Relaxed crystal structures

NbMo2CoB3 (Cmcm), relaxed in r2SCAN:
{"group": "Cmcm", "cell": {"a": 3.199, "b": 8.529, "c": 10.77}, "sites": [["Nb", "4c", 0, -0.0013, 0.25], ["Mo", "8f", 0, 0.2885, 0.1044], ["Co", "4a", 0, 0, 0], ["B", "4c", 0.5, 0.2067, 0.25], ["B", "8f", 0.5, 0.0875, 0.1011]]}

TaNbCo2B4 (Pmc21), relaxed in r2SCAN:
{"group": "Pmc2_1", "cell": {"a": 3.148, "b": 8.12, "c": 5.907}, "sites": [["Nb", "2a", 0, 0.382, 0.137], ["Ta", "2b", 0.5, 0.1175, 0.8629], ["Co", "2a", 0, 0.8633, 0.9918], ["Co", "2b", 0.5, 0.637, 0.0094], ["B", "2a", 0, 0.0786, 0.1646], ["B", "2b", 0.5, 0.4209, 0.8356], ["B", "2b", 0.5, 0.1734, 0.269], ["B", "2a", 0, 0.3253, 0.7312]]}

NbMo2Co2B5 (Cmcm), relaxed in r2SCAN:
{"group": "Cmcm", "cell": {"a": 14.424, "b": 8.401, "c": 3.113}, "sites": [["Nb", "4c", 0, 0.1456, 0.25], ["Co", "8g", 0.202, 0.1523, 0.25], ["Mo", "8g", 0.3912, 0.143, 0.25], ["B", "4c", 0, 0.4415, 0.25], ["B", "8g", 0.2187, 0.4358, 0.25], ["B", "8g", 0.3822, 0.4375, 0.25]]}
